Relaxed structures from a DFT study of the bcc Mo(110) / 7.8 O atoms per nm² / fcc Cu(111) junction

They can include metastable forms and reference structures, such as a clean host or a free molecule. Learned potentials proposed many of the starting structures, and made any amorphous part.

One of the parted halves (Cu67), relaxed in r2SCAN with the first 28 atoms held:
67
Lattice="6.7783 0 0 -0.1807 11.4159 0 0 0 33" pbc="T T F"
Cu 2.337 0.627 24.243
Cu 6.682 1.443 24.243
Cu 4.248 2.258 24.243
Cu 1.814 3.073 24.243
Cu 6.159 3.889 24.243
Cu 3.725 4.704 24.243
Cu 1.291 5.52 24.243
Cu 5.636 6.335 24.243
Cu 3.202 7.151 24.243
Cu 0.768 7.966 24.243
Cu 5.113 8.781 24.243
Cu 2.679 9.597 24.243
Cu 0.245 10.412 24.243
Cu 4.59 11.228 24.243
Cu 6.202 0.047 26.308
Cu 3.768 0.862 26.308
Cu 1.334 1.677 26.308
Cu 5.679 2.493 26.308
Cu 3.245 3.308 26.308
Cu 0.811 4.124 26.308
Cu 5.156 4.939 26.308
Cu 2.722 5.754 26.308
Cu 0.288 6.57 26.308
Cu 4.633 7.385 26.308
Cu 2.199 8.201 26.308
Cu 6.544 9.016 26.308
Cu 4.11 9.832 26.308
Cu 1.676 10.647 26.308
Cu 3.777 4.836 18.146
Cu 1.345 5.66 18.107
Cu 5.678 6.46 18.114
Cu 3.252 7.263 18.114
Cu 0.827 8.072 18.118
Cu 5.17 8.87 18.113
Cu 1.828 3.278 18.184
Cu 6.218 4.075 18.16
Cu 2.747 9.696 18.157
Cu 0.313 10.474 18.182
Cu 4.708 11.258 18.197
Cu 6.269 0.18 20.145
Cu 3.797 0.975 20.08
Cu 1.377 1.766 20.073
Cu 5.715 2.564 20.053
Cu 3.315 3.376 20.111
Cu 1.737 10.782 20.137
Cu 0.85 4.207 20.168
Cu 5.196 5.024 20.159
Cu 2.765 5.855 20.162
Cu 0.335 6.674 20.16
Cu 4.683 7.489 20.161
Cu 2.249 8.307 20.16
Cu 6.599 9.123 20.171
Cu 4.157 9.952 20.169
Cu 0.904 0.392 22.189
Cu 5.238 1.207 22.175
Cu 2.807 2.015 22.172
Cu 0.371 2.823 22.182
Cu 4.726 3.637 22.185
Cu 2.296 4.458 22.196
Cu 6.64 5.277 22.2
Cu 4.208 6.091 22.202
Cu 1.772 6.913 22.204
Cu 6.116 7.729 22.205
Cu 3.682 8.547 22.201
Cu 1.251 9.363 22.203
Cu 5.593 10.178 22.205
Cu 3.156 10.997 22.199

One of the parted halves (Mo55O5), relaxed in r2SCAN with the first 22 atoms held:
60
Lattice="6.7783 0 0 -0.1807 11.4159 0 0 0 33" pbc="T T F"
Mo 2.149 0.519 6.5
Mo 6.446 1.557 6.5
Mo 3.964 2.595 6.5
Mo 1.483 3.632 6.5
Mo 5.78 4.67 6.5
Mo 3.299 5.708 6.5
Mo 0.818 6.746 6.5
Mo 5.115 7.784 6.5
Mo 2.633 8.821 6.5
Mo 0.152 9.859 6.5
Mo 4.449 10.897 6.5
Mo 0 0 8.729
Mo 4.297 1.038 8.729
Mo 1.816 2.076 8.729
Mo 6.113 3.113 8.729
Mo 3.632 4.151 8.729
Mo 1.15 5.189 8.729
Mo 5.447 6.227 8.729
Mo 2.966 7.265 8.729
Mo 0.485 8.302 8.729
Mo 4.782 9.34 8.729
Mo 2.301 10.378 8.729
Mo 2.151 0.519 10.942
Mo 6.446 1.549 10.967
Mo 3.957 2.589 10.951
Mo 1.492 3.636 10.963
Mo 5.771 4.664 10.952
Mo 3.31 5.721 10.963
Mo 0.806 6.733 10.961
Mo 5.128 7.786 10.953
Mo 2.623 8.816 10.965
Mo 0.159 9.858 10.95
Mo 4.446 10.893 10.969
Mo 0.032 0.034 13.181
Mo 4.274 1.026 13.199
Mo 1.826 2.085 13.217
Mo 6.126 3.111 13.176
Mo 3.648 4.15 13.225
Mo 1.164 5.198 13.179
Mo 5.452 6.226 13.239
Mo 2.982 7.257 13.165
Mo 0.49 8.317 13.218
Mo 4.786 9.352 13.19
Mo 2.294 10.373 13.207
Mo 6.397 1.552 15.329
Mo 4.07 2.667 15.35
Mo 4.531 10.921 15.31
Mo 1.422 3.624 15.419
Mo 5.867 4.697 15.387
Mo 3.24 5.689 15.45
Mo 0.946 6.804 15.363
Mo 5.057 7.721 15.443
Mo 2.759 8.808 15.402
Mo 0.085 9.839 15.393
Mo 2.126 0.473 15.524
O 1.2 1.906 16.547
O 0.002 8.196 16.538
O 2.952 10.479 16.541
O 3.079 3.973 16.555
O 4.949 6.04 16.581

One of the parted halves (Cu67O), relaxed in r2SCAN with the first 28 atoms held:
68
Lattice="6.7783 0 0 -0.1807 11.4159 0 0 0 33" pbc="T T F"
Cu 2.337 0.627 24.243
Cu 6.682 1.443 24.243
Cu 4.248 2.258 24.243
Cu 1.814 3.073 24.243
Cu 6.159 3.889 24.243
Cu 3.725 4.704 24.243
Cu 1.291 5.52 24.243
Cu 5.636 6.335 24.243
Cu 3.202 7.151 24.243
Cu 0.768 7.966 24.243
Cu 5.113 8.781 24.243
Cu 2.679 9.597 24.243
Cu 0.245 10.412 24.243
Cu 4.59 11.228 24.243
Cu 6.202 0.047 26.308
Cu 3.768 0.862 26.308
Cu 1.334 1.677 26.308
Cu 5.679 2.493 26.308
Cu 3.245 3.308 26.308
Cu 0.811 4.124 26.308
Cu 5.156 4.939 26.308
Cu 2.722 5.754 26.308
Cu 0.288 6.57 26.308
Cu 4.633 7.385 26.308
Cu 2.199 8.201 26.308
Cu 6.544 9.016 26.308
Cu 4.11 9.832 26.308
Cu 1.676 10.647 26.308
O 6.326 0.299 17.031
Cu 0.368 10.46 18.007
Cu 1.336 5.618 18.133
Cu 5.686 6.434 18.117
Cu 3.243 7.23 18.112
Cu 0.83 8.043 18.128
Cu 5.156 8.812 18.134
Cu 4.67 11.218 18.081
Cu 6.712 1.689 18.167
Cu 6.158 4.053 18.184
Cu 3.771 4.851 18.177
Cu 2.744 9.654 18.165
Cu 3.809 0.958 20.081
Cu 1.405 1.778 20.122
Cu 5.698 2.6 20.139
Cu 3.295 3.386 20.119
Cu 0.889 4.153 20.082
Cu 6.617 9.134 20.127
Cu 4.159 9.96 20.141
Cu 1.732 10.776 20.095
Cu 6.267 0.167 20.152
Cu 5.182 5.033 20.179
Cu 2.747 5.837 20.158
Cu 0.329 6.646 20.158
Cu 4.681 7.493 20.169
Cu 2.246 8.297 20.169
Cu 0.91 0.385 22.188
Cu 5.243 1.201 22.189
Cu 2.819 2.012 22.169
Cu 0.379 2.826 22.193
Cu 4.722 3.643 22.204
Cu 2.282 4.456 22.19
Cu 6.644 5.265 22.186
Cu 4.201 6.094 22.205
Cu 1.771 6.914 22.201
Cu 6.124 7.729 22.193
Cu 3.681 8.551 22.199
Cu 1.249 9.366 22.195
Cu 5.592 10.171 22.188
Cu 3.155 10.99 22.189

One of the parted halves (CuMo55O6), relaxed in r2SCAN with the first 22 atoms held:
62
Lattice="6.7783 0 0 -0.1807 11.4159 0 0 0 33" pbc="T T F"
Mo 2.149 0.519 6.5
Mo 6.446 1.557 6.5
Mo 3.964 2.595 6.5
Mo 1.483 3.632 6.5
Mo 5.78 4.67 6.5
Mo 3.299 5.708 6.5
Mo 0.818 6.746 6.5
Mo 5.115 7.784 6.5
Mo 2.633 8.821 6.5
Mo 0.152 9.859 6.5
Mo 4.449 10.897 6.5
Mo 0 0 8.729
Mo 4.297 1.038 8.729
Mo 1.816 2.076 8.729
Mo 6.113 3.113 8.729
Mo 3.632 4.151 8.729
Mo 1.15 5.189 8.729
Mo 5.447 6.227 8.729
Mo 2.966 7.265 8.729
Mo 0.485 8.302 8.729
Mo 4.782 9.34 8.729
Mo 2.301 10.378 8.729
Mo 3.305 5.721 10.947
Mo 2.149 0.513 10.95
Mo 6.444 1.547 10.954
Mo 3.959 2.599 10.95
Mo 1.485 3.633 10.954
Mo 5.775 4.659 10.955
Mo 0.812 6.735 10.959
Mo 5.113 7.78 10.972
Mo 2.64 8.83 10.965
Mo 0.146 9.847 10.951
Mo 4.45 10.906 10.964
Mo 0.014 0.032 13.181
Mo 4.265 1.023 13.194
Mo 1.8 2.063 13.185
Mo 6.091 3.119 13.175
Mo 3.605 4.132 13.216
Mo 1.159 5.183 13.164
Mo 5.406 6.201 13.233
Mo 2.936 7.238 13.215
Mo 0.493 8.324 13.182
Mo 4.764 9.33 13.231
Mo 2.266 10.361 13.216
Mo 5.805 4.625 15.342
Mo 5.086 7.782 15.306
Mo 4.419 10.92 15.29
Mo 6.355 1.454 15.365
Mo 3.975 2.613 15.42
Mo 1.389 3.548 15.351
Mo 0.727 6.722 15.371
Mo 2.142 0.515 15.489
Mo 3.184 5.722 15.519
Mo 2.635 8.78 15.508
Mo 0.105 9.794 15.491
O 0.38 0.07 16.589
O 2.364 2.227 16.584
O 4.255 4.303 16.568
O 3.612 7.392 16.629
O -0.054 8.159 16.598
O 2.958 10.503 16.587
Cu 0.925 5.086 17.31

One of the parted halves (Cu66), relaxed in r2SCAN with the first 28 atoms held:
66
Lattice="6.7783 0 0 -0.1807 11.4159 0 0 0 33" pbc="T T F"
Cu 2.337 0.627 24.243
Cu 6.682 1.443 24.243
Cu 4.248 2.258 24.243
Cu 1.814 3.073 24.243
Cu 6.159 3.889 24.243
Cu 3.725 4.704 24.243
Cu 1.291 5.52 24.243
Cu 5.636 6.335 24.243
Cu 3.202 7.151 24.243
Cu 0.768 7.966 24.243
Cu 5.113 8.781 24.243
Cu 2.679 9.597 24.243
Cu 0.245 10.412 24.243
Cu 4.59 11.228 24.243
Cu 6.202 0.047 26.308
Cu 3.768 0.862 26.308
Cu 1.334 1.677 26.308
Cu 5.679 2.493 26.308
Cu 3.245 3.308 26.308
Cu 0.811 4.124 26.308
Cu 5.156 4.939 26.308
Cu 2.722 5.754 26.308
Cu 0.288 6.57 26.308
Cu 4.633 7.385 26.308
Cu 2.199 8.201 26.308
Cu 6.544 9.016 26.308
Cu 4.11 9.832 26.308
Cu 1.676 10.647 26.308
Cu 5.689 6.473 18.113
Cu 3.243 7.273 18.117
Cu 0.826 8.074 18.119
Cu 5.164 8.875 18.12
Cu 6.171 4.091 18.189
Cu 3.784 4.887 18.177
Cu 1.341 5.646 18.151
Cu 2.744 9.702 18.162
Cu 0.306 10.471 18.187
Cu 4.705 11.266 18.209
Cu 6.273 0.187 20.147
Cu 3.802 0.981 20.103
Cu 1.377 1.779 20.087
Cu 5.711 2.568 20.063
Cu 3.29 3.389 20.091
Cu 0.885 4.182 20.113
Cu 1.737 10.792 20.137
Cu 5.202 5.02 20.174
Cu 2.759 5.845 20.164
Cu 0.333 6.669 20.166
Cu 4.681 7.49 20.165
Cu 2.248 8.311 20.169
Cu 6.6 9.123 20.173
Cu 4.157 9.954 20.172
Cu 0.905 0.395 22.193
Cu 5.241 1.207 22.184
Cu 2.808 2.021 22.167
Cu 0.37 2.829 22.169
Cu 4.723 3.638 22.189
Cu 2.291 4.456 22.192
Cu 6.644 5.274 22.197
Cu 4.208 6.092 22.201
Cu 1.775 6.911 22.204
Cu 6.119 7.728 22.206
Cu 3.685 8.549 22.204
Cu 1.253 9.366 22.205
Cu 5.594 10.178 22.204
Cu 3.156 10.997 22.202
